Relaxed surfaces of AlSc7O12 (R-3)

Miller indices refer to the conventional cell with roughly a = 8.8 Å, c = 10.1 Å. A slab's termination, or an adsorbate's site, needn't be the most stable one. Unless it was free, the lattice is the bulk crystal's, which may come from another functional.

A (21-34) slab (6 Al, 72 O and 42 Sc atoms), relaxed in r2SCAN:
120
Lattice="6.1208 0 0 0.5173 19.5927 0 0 0 25.2975" pbc="T T F"
O 0.932 5.359 7.632
O 4.329 15.511 7.568
O 5.639 17.701 7.682
O 2.586 8.25 7.756
Sc 4.501 8.761 7.771
O 5.939 10.238 7.816
O 5.731 2.09 7.914
Sc 2.788 6.062 7.874
O 2.572 12.401 7.893
Sc 3.634 17.503 7.927
O 3.705 19.508 7.86
O 3.195 4.096 8.014
O 4.747 6.854 8.033
Sc 0.632 12.018 8.09
Sc 2.702 14.475 8.13
Al 6.055 15.973 8.097
O 0.481 14.122 8.246
Sc 5.233 0.152 8.26
Sc 1.12 3.432 8.285
O 1.788 16.362 8.256
Sc 4.246 2.986 9.245
Sc 6.151 6.185 9.268
O 3.986 9.788 9.476
O 5.367 12.047 9.628
O 1.091 19.169 9.605
Sc 2.504 0.326 9.743
O 2.161 2.333 9.689
O 5.956 4.147 9.747
O 2.109 6.46 9.747
Sc 2.215 8.612 9.719
Sc 3.315 11.769 9.69
Al 5.779 10.192 9.827
O 3.457 13.956 9.878
O 5.833 16.052 9.922
O 3.453 17.803 9.95
O 4.465 0.938 10.046
O 6.259 8.388 9.957
O 1.459 10.765 9.979
Sc 5.562 14.037 10.233
Sc 1.398 17.24 10.309
O 3.791 3.891 11.181
O 5.121 6.138 11.22
Sc 5.895 0.46 11.433
Sc 4.474 16.833 11.419
Sc 3.029 5.83 11.462
O 3.165 8.075 11.511
O 0.883 13.477 11.541
Al 5.594 4.3 11.603
O 5.59 10.247 11.693
O 1.874 0.568 11.765
Sc 2.072 2.749 11.753
Sc 5.263 8.116 11.841
O 3.191 12.054 11.795
O 2.408 16.168 11.752
O 6.208 17.954 11.812
Sc 2.821 14.142 11.858
O 6.076 2.489 12.007
O 1.299 4.725 12.027
Sc 1.115 11.468 12.115
O 4.774 14.82 12.081
O 0.571 7.608 13.216
Sc 4.23 10.96 13.182
O 4.872 0.346 13.29
O 4.046 17.703 13.27
Sc 2.524 8.286 13.439
Sc 2.756 0.086 13.544
O 2.953 2.267 13.533
O 5.258 4.474 13.486
O 2.937 6.26 13.546
O 2.154 10.374 13.502
Sc 6.202 14.311 13.457
O 5.875 12.181 13.605
Al 5.872 18.128 13.695
O 4.462 8.951 13.756
O 2.18 14.353 13.787
Sc 2.315 16.598 13.836
Sc 5.053 2.375 13.865
Sc 0.871 5.595 13.878
O 6.345 16.29 14.077
O 1.554 18.537 14.116
Sc 3.947 5.188 14.989
Sc 5.903 8.391 15.065
O 0.362 1.897 15.252
O 1.892 4.625 15.348
O 3.886 11.663 15.319
O 5.207 14.04 15.34
O 5.632 6.376 15.375
O 1.887 8.472 15.419
Al 5.687 12.235 15.471
O 2.666 0.502 15.609
Sc 2.324 2.509 15.555
Sc 2.03 10.659 15.608
Sc 3.13 13.816 15.578
O 3.236 15.968 15.551
O 5.51 18.281 15.551
O 4.253 3.259 15.692
O 6.098 10.381 15.67
O 1.359 12.64 15.822
Sc 5.315 16.243 16.03
Sc 1.099 19.442 16.052
Sc 5.715 2.683 17.037
O 3.556 6.066 17.042
Sc 4.225 18.996 17.013
O 4.863 8.306 17.052
Al 5.411 6.455 17.201
Sc 2.643 7.952 17.168
Sc 4.713 10.41 17.208
O 0.597 15.574 17.264
O 2.15 18.332 17.284
O 5.217 0.745 17.384
O 1.64 2.92 17.438
Sc 1.711 4.924 17.371
O 2.773 10.027 17.404
Sc 2.557 16.366 17.423
O 5.526 12.189 17.482
Sc 0.844 13.667 17.526
O 2.759 14.178 17.542
O 5.826 4.727 17.615
O 1.016 6.917 17.73
O 4.413 17.069 17.665

A (21-31) slab (4 Al, 48 O and 28 Sc atoms), relaxed in r2SCAN with the first 32 atoms held:
80
Lattice="6.1208 0 0 -0.776 13.4308 0 0 0 25.9085" pbc="T T F"
Sc 3.034 4.806 11.036
Sc 0.866 7.245 11.016
Sc 2.802 1.085 11.163
Sc 3.961 8.356 11.31
Sc 1.793 10.795 11.289
O -0.303 11.074 11.545
Sc 4.788 12.923 11.477
O 2.689 12.596 11.633
O 0.852 0.913 11.88
O 1.888 8.763 11.92
O 1.302 5.46 12.093
O 5.267 6.932 12.212
Al 5.603 5.077 12.553
O -0.181 3.223 12.895
O 3.784 4.694 13.013
O 3.198 1.392 13.186
O 4.235 9.241 13.227
O 1.621 10.99 13.473
Sc -0.478 10.662 13.629
O 4.613 12.512 13.562
Sc 1.125 1.799 13.797
Sc 2.517 12.791 13.817
Sc 2.284 9.07 13.944
Sc 4.22 2.91 14.091
Sc 2.052 5.349 14.071
O -0.044 5.628 14.326
Sc 5.046 7.477 14.259
O 2.948 7.15 14.415
O 2.147 3.317 14.702
O 0.334 8.898 14.662
O 1.561 0.014 14.875
O 5.526 1.486 14.994
O 3.746 1.941 7.524
O 2.512 12.115 7.572
O 4.603 6.722 7.722
O 1.88 8.471 7.771
O 4.881 9.899 7.997
Sc -0.174 8.145 8.151
Sc 2.87 10.197 8.228
Sc 0.695 12.468 8.343
Sc 2.71 6.662 8.402
Sc 4.191 0.365 8.475
Sc 2.337 2.859 8.566
O 0.348 3.277 8.695
O 3.227 4.661 8.793
Sc 5.359 4.949 8.757
O 0.702 6.369 9.069
O 2.229 0.624 9.207
O 1.03 10.807 9.334
O 4.997 12.386 9.292
Al 5.312 10.498 9.769
O -0.437 8.65 10.127
O 3.52 10.142 10.21
O 4.725 1.266 10.372
O 2.972 6.854 10.374
O 2.183 2.991 10.663
Sc 0.039 2.671 10.819
O 5.132 4.538 10.754
Al 5.101 13.054 15.379
O 5.465 11.227 15.678
O 3.29 12.682 15.755
O 2.742 9.458 15.883
O 4.421 3.759 16.041
O 1.91 5.491 16.29
O 4.75 7.163 16.272
Sc 2.718 7.327 16.48
Sc 2.451 3.477 16.718
Sc -0.239 5.136 16.674
Sc 0.724 9.958 16.68
Sc 3.736 10.826 16.88
Sc 1.53 13.326 16.865
Sc 5.306 1.948 16.98
O 0.256 0.209 17.097
O 3.25 1.644 17.302
O 0.571 3.327 17.354
O 1.168 8.117 17.487
O 1.851 11.409 17.536
Al 5.6 7.715 17.785
O 5.032 9.433 17.759
O 5.525 6.08 18.356

A (11-23) slab (4 Al, 48 O and 28 Sc atoms), relaxed in r2SCAN with the first 31 atoms held:
80
Lattice="6.1208 0 0 0.2587 13.9135 0 0 0 25.4328" pbc="T T F"
O 5.526 3.316 10.79
O 5.389 13.102 11.034
O 3.206 1.119 11.066
Sc 1.125 4.52 11.072
O 4.042 10.874 11.26
Sc 3.293 12.854 11.319
Sc 5.305 1.283 11.389
Al 5.862 11.344 11.63
Sc 6.161 7.492 11.872
Sc 2.311 9.834 11.942
O 1.561 11.814 12.001
Sc 4.22 4.255 12.189
O 2.139 7.656 12.195
O 0.214 9.587 12.227
O 5.94 5.459 12.471
O 2.147 3.655 12.612
O 0.593 0.919 12.82
Sc 2.543 1.64 12.973
O 4.493 2.362 13.126
O 3.198 13.539 13.334
O 5.526 11.735 13.475
O 5.131 7.608 13.719
O 3.206 9.538 13.752
Sc 1.125 12.939 13.757
O 3.784 5.38 13.945
Sc 3.034 7.36 14.004
Sc 5.305 9.703 14.075
Al 5.603 5.85 14.316
Sc 5.902 1.997 14.557
Sc 2.052 4.34 14.627
O 1.302 6.32 14.686
O 1.04 11.98 7.537
Sc 2.992 12.413 7.787
O 3.345 10.548 8.05
O 5.925 8.691 8.228
O 4.454 13.657 8.154
O 5.413 4.703 8.426
O 3.445 6.506 8.42
Sc 1.247 10.085 8.461
O 4.07 2.556 8.62
Sc 3.375 4.477 8.721
Sc 5.464 6.77 8.764
Al 5.829 3 9.019
Sc 6.194 13.088 8.996
Sc 2.54 1.365 9.221
O 1.571 3.411 9.199
O 0.259 1.243 9.425
Sc 4.462 9.709 9.468
O 2.279 13.187 9.553
O 6.129 10.968 9.79
O 2.352 9.148 9.971
O 0.815 6.389 10.189
Sc 2.739 7.15 10.205
O 4.7 7.8 10.48
O 3.181 5.089 10.7
Sc 4.231 12.654 14.849
O 1.855 2.131 14.87
O 6.02 4.073 14.923
O 5.633 0.012 15.101
O 2.164 12.153 15.311
O 0.628 9.378 15.526
Sc 2.565 10.095 15.664
O 4.515 10.814 15.8
O 2.98 8.103 15.949
O 5.252 6.124 16.413
O 2.925 3.889 16.457
Sc 4.834 4.123 16.549
Sc 2.673 1.765 16.63
O 4.931 2.087 16.602
Sc 0.955 7.434 16.653
O 3.846 13.804 16.784
Al 5.455 0.266 16.904
Sc 6.015 10.419 17.176
O 1.073 0.809 17.35
Sc 2.024 12.677 17.278
Sc 3.953 7.377 17.46
O 1.936 10.692 17.54
O 6.133 12.529 17.525
O 5.56 8.555 17.809
O 2.173 6.791 18.007

A (11-20) slab (3 Al, 36 O and 21 Sc atoms), relaxed in r2SCAN with the first 26 atoms held:
60
Lattice="6.1208 0 0 -0.5173 8.4554 0 0 0 28.7161" pbc="T T F"
O 5.389 3.125 11.869
Sc 3.293 3.472 12.018
O 2.397 1.658 12.286
O 5.526 5.867 12.429
Sc 0.298 1.4 12.54
O 4.493 8.382 12.628
O 1.561 4.438 12.801
Sc 3.06 0 13.362
Al -0.259 4.228 13.362
O 4.042 4.017 13.922
O 1.11 0.074 14.096
Sc 5.305 7.055 14.183
O 0.078 2.589 14.295
O 3.206 6.797 14.438
Sc 2.311 4.983 14.706
O 0.214 5.331 14.855
O 3.457 0.956 15.172
Sc 4.479 2.686 15.527
Sc 1.384 1.541 15.615
O 2.405 3.272 15.97
O 5.131 7.353 16.287
Sc 3.034 7.7 16.436
O 2.139 5.886 16.704
O 5.785 1.639 16.848
O 4.752 4.154 17.046
Sc 0.04 5.628 16.959
O 5.093 7.291 7.528
O 2.108 5.74 7.715
Sc 3.04 7.484 7.828
Sc 0.063 5.624 8.209
O 4.842 4.17 8.26
O 1.896 0.018 8.43
Sc 2.931 4.294 8.948
Al -0.389 8.256 8.983
O 3.874 8.295 9.516
O 0.946 4.293 9.674
Sc 5.568 2.942 9.86
O -0.168 6.734 9.937
O 3.485 2.586 9.962
O 0.468 1.2 10.167
Sc 2.611 0.781 10.266
O 3.245 5.185 10.7
Sc 4.238 6.919 11.197
Sc 1.161 5.753 11.273
O 2.162 7.504 11.474
O 1.835 0.238 17.13
Al 0.014 0.039 17.802
Sc 2.79 4.208 18.023
O 3.801 8.271 18.26
Sc 5.584 2.786 18.586
O 0.794 4.332 18.59
O -0.107 6.899 18.615
O 3.572 2.527 18.918
Sc 2.576 0.785 19.103
O 0.534 1.192 19.196
O 3.12 5.391 19.536
Sc 1.114 6.116 20.045
Sc 4.207 6.935 19.98
O 2.309 7.759 20.408
O 5.644 6.216 21.116

A (0001) slab (8 Al, 96 O and 56 Sc atoms), relaxed in r2SCAN:
160
Lattice="8.8371 0 0 0 15.3063 0 0 0 28.4248" pbc="T T F"
Al 0.006 0.003 7.842
O 7.581 3.652 8.175
O 1.883 4.755 8.164
O 8.186 6.92 8.207
O 3.178 11.296 8.158
O 6.294 12.408 8.166
O 3.784 14.551 8.155
O 7.253 0.246 8.357
O 1.005 1.25 8.39
O 0.585 13.823 8.403
O 5.053 6.106 8.701
O 2.714 7.878 8.71
O 5.427 8.99 8.687
Sc 5.182 0.44 8.933
Sc 8.829 5.147 8.912
Sc 4.419 12.708 8.898
Sc 2.23 3.009 8.964
Sc 5.837 4.328 9.026
Sc 6.591 10.544 9.024
Sc 1.474 11.865 8.98
Sc 0.749 8.078 9.094
Sc 3.125 5.991 9.354
Sc 6.515 7.4 9.357
Sc 3.583 9.575 9.353
Sc 7.936 2.178 9.477
Sc 7.422 13.435 9.487
Sc 2.304 14.997 9.491
O 3.475 1.353 9.696
O 5.895 2.259 9.707
O 3.874 3.906 9.715
O 1.472 10.016 9.742
O 8.318 11.649 9.73
O 7.882 9.086 9.75
O 0.684 3.393 10.148
O 5.535 14.218 10.139
O 7.13 5.258 10.217
O 1.031 6.441 10.227
O 5.116 11.218 10.217
O 2.624 13.023 10.15
Al 4.415 2.535 10.885
Al 8.833 10.223 10.9
O 8.083 1.662 11.482
O 3.347 6.18 11.476
O 6.238 7.443 11.48
O 3.699 9.321 11.47
O 7.763 13.841 11.483
O 1.799 15.128 11.472
O 4.968 1.134 12.03
O 2.912 2.757 12.012
O 5.367 3.729 12.004
O 0.568 8.787 12.008
O 7.336 10.443 12.043
O 0.938 11.405 12.046
Sc 0.805 3.077 12.176
Sc 6.705 5.441 12.163
Sc 1.361 6.789 12.177
Sc 5.203 10.73 12.174
Sc 2.248 13.061 12.194
Sc 5.773 14.468 12.181
Sc 8.83 0 12.503
Sc 4.424 7.655 12.462
Sc 3.061 0.823 12.89
Sc 6.591 2.254 12.884
Sc 3.608 4.601 12.851
Sc 7.477 8.473 12.874
Sc 2.182 9.875 12.875
Sc 8.011 12.239 12.912
O 1.501 4.869 13.05
O 3.477 11.576 13.038
O 5.912 12.564 13.041
O 3.847 14.161 13.021
O 7.915 3.898 13.051
O 8.279 6.5 13.063
O 7.028 0.197 13.532
O 1.07 1.468 13.533
O 5.147 5.978 13.523
O 2.622 7.851 13.539
O 5.492 9.111 13.536
O 0.734 13.662 13.545
Al 0.001 5.097 14.217
Al 4.417 12.76 14.208
O 3.349 1.083 14.892
O 6.227 2.354 14.892
O 3.684 4.195 14.88
O 7.764 8.746 14.889
O 1.797 10.006 14.886
O 8.109 11.879 14.902
O 0.572 3.696 15.404
O 7.344 5.294 15.384
O 0.941 6.281 15.387
O 4.977 11.358 15.362
O 2.918 12.988 15.375
O 5.341 13.96 15.374
Sc 6.665 0.297 15.541
Sc 1.357 1.728 15.535
Sc 5.245 5.619 15.513
Sc 2.236 7.983 15.55
Sc 5.779 9.384 15.55
Sc 0.811 13.256 15.574
Sc 4.425 2.551 15.922
Sc 8.832 10.203 15.963
Sc 7.483 3.39 16.244
Sc 2.171 4.796 16.23
Sc 3.057 11.068 16.248
Sc 3.613 14.78 16.249
Sc 8.052 7.127 16.251
Sc 6.551 12.417 16.261
O 8.287 1.417 16.395
O 3.48 6.452 16.379
O 5.92 7.415 16.382
O 3.851 9.07 16.417
O 7.889 14.128 16.421
O 1.506 15.1 16.413
O 5.172 0.889 16.943
O 5.493 4.016 16.942
O 7.017 10.414 16.944
O 1.072 11.677 16.949
O 2.62 2.729 16.953
O 0.72 8.536 16.955
Al 0.004 0.016 17.54
Al 4.422 7.635 17.524
O 8.14 6.64 18.208
O 3.388 11.416 18.198
O 6.126 12.6 18.208
O 7.72 3.639 18.286
O 1.795 4.834 18.275
O 3.734 14.464 18.277
O 7.361 0.292 18.718
O 0.944 1.198 18.729
O 4.938 6.209 18.695
O 2.946 7.841 18.683
O 5.373 8.771 18.674
O 0.545 13.952 18.71
Sc 5.32 0.373 18.948
Sc 2.115 2.86 18.934
Sc 5.834 4.422 18.938
Sc 0.836 8.283 19.071
Sc 6.74 10.457 19.068
Sc 1.293 11.866 19.071
Sc 3.67 9.78 19.331
Sc 2.945 5.992 19.445
Sc 6.665 7.313 19.401
Sc 7.419 13.529 19.399
Sc 8.074 2.111 19.492
Sc -0.001 5.15 19.527
Sc 4.427 12.71 19.512
Sc 2.188 14.849 19.461
O 7.828 8.867 19.738
O 1.704 9.979 19.715
O 8.203 11.752 19.724
O 3.413 1.301 20.034
O 3.834 4.035 20.022
O 6.002 2.305 20.067
O 5.069 10.937 20.218
O 5.675 14.205 20.25
O 0.634 3.307 20.27
O 6.961 5.45 20.259
O 1.241 6.561 20.267
O 2.535 13.102 20.261
Al 4.413 2.548 20.583
